Relaxed structures: P-6m2 WC(10-10) on P4mm PbTiO3(100)

2 cells of WC(10-10) on 1 of PbTiO3(100), with [1-21-3] along [010]; the film is strained by +2.1% and −4.2% in the plane and +0.5% along its normal. The learned potential PET-MAD placed the film on the substrate, for up to three pairs of terminations. DFT then relaxed up to 6 Å on each side of the interface, with the rest of the substrate held and the rest of the film rigid, and the same atoms of each slab alone.

The interface (10 C, 15 O, 5 Pb, 5 Ti and 10 W atoms), relaxed in r2SCAN+rVV10:
45
Lattice="3.8953 0 0 0 4.1329 0 0 0 44.8" pbc="T T F"
O 1.945 2.581 7.286
Pb 0.01 3.959 7.298
O 1.941 0.439 9.147
Ti 1.952 2.214 9.134
O 3.893 2.579 9.166
O 1.944 2.558 11.138
Pb 0.008 4.118 11.162
O 1.948 0.443 13.072
Ti 1.948 2.231 13.072
O 0 2.542 13.072
Pb 0 0.016 15.02
O 1.948 2.542 15.02
O 1.948 0.443 16.967
Ti 1.948 2.231 16.967
O 0 2.542 16.967
Pb 0 0.016 18.915
O 1.948 2.542 18.915
Ti 1.951 2.224 20.845
O 1.947 0.454 20.858
O 0.001 2.547 20.863
O 1.945 2.558 22.8
Pb 0.021 4.112 22.872
Ti 1.981 2.141 24.701
O 1.956 0.358 24.829
O 0.007 2.417 24.797
C 1.944 2.457 26.757
C 3.892 0.389 26.859
W 1.946 0.396 27.405
W 3.892 2.464 27.367
C 2.917 1.429 29.108
C 0.974 3.482 29.106
W 0.976 1.422 29.956
W 2.917 3.489 29.956
C 0 0.388 31.634
C 1.947 2.454 31.634
W 1.945 0.391 32.491
W 3.893 2.458 32.491
C 2.918 1.421 34.161
C 0.97 3.488 34.161
W 0.971 1.427 35.033
W 2.918 3.493 35.033
C 3.891 0.392 36.729
C 1.944 2.459 36.729
W 1.945 0.396 37.485
W 3.893 2.462 37.485

The strained slab of P-6m2 WC(10-10) alone (10 C and 10 W atoms), relaxed in r2SCAN+rVV10:
20
Lattice="3.8953 0 0 0 4.1329 0 0 0 24" pbc="T T F"
C 0.02 0.402 6.621
C 1.967 2.469 6.621
W 1.967 0.402 7.27
W 0.02 2.469 7.27
C 2.941 1.435 8.969
C 0.993 3.502 8.969
W 0.994 1.435 9.825
W 2.941 3.502 9.825
C 0.021 0.401 11.505
C 1.968 2.467 11.505
W 1.966 0.404 12.361
W 0.018 2.471 12.361
C 2.939 1.434 14.031
C 0.991 3.501 14.031
W 0.992 1.44 14.904
W 2.939 3.506 14.904
C 0.017 0.406 16.599
C 1.964 2.472 16.599
W 1.966 0.409 17.356
W 0.018 2.475 17.356

The interface (10 C, 15 O, 5 Pb, 5 Ti and 10 W atoms), relaxed in r2SCAN+rVV10:
45
Lattice="3.8953 0 0 0 4.1329 0 0 0 44.8" pbc="T T F"
O 0.003 2.51 6.858
O 1.948 0.468 6.968
Ti 1.946 2.236 7.046
Pb 0 0.076 8.711
O 1.948 2.512 8.856
O 1.946 0.462 10.822
Ti 1.941 2.227 10.842
O 0.001 2.549 10.819
Pb 0 0.016 12.755
O 1.948 2.542 12.755
O 1.948 0.443 14.703
Ti 1.948 2.231 14.703
O 0 2.542 14.703
Pb 0 0.016 16.65
O 1.948 2.542 16.65
O 1.948 0.443 18.598
Ti 1.948 2.231 18.598
O 0 2.542 18.598
Pb 0 0.008 20.516
O 1.948 2.565 20.535
O 1.949 0.465 22.512
Ti 1.948 2.245 22.529
O 0 2.589 22.497
O 1.947 2.63 24.394
Pb 0.001 4.019 24.377
C 1.925 0.912 27.136
C 3.874 2.983 27.116
W 3.873 0.92 27.777
W 1.927 2.982 27.768
C 0.952 1.953 29.48
C 2.899 4.016 29.48
W 2.9 1.952 30.329
W 0.952 4.018 30.33
C 1.927 0.918 32.01
C 3.874 2.984 32.01
W 3.872 0.921 32.866
W 1.924 2.987 32.866
C 0.95 1.951 34.536
C 2.897 4.018 34.536
W 2.898 1.957 35.409
W 0.95 4.023 35.409
C 1.923 0.922 37.104
C 3.871 2.989 37.104
W 3.872 0.926 37.861
W 1.925 2.992 37.861
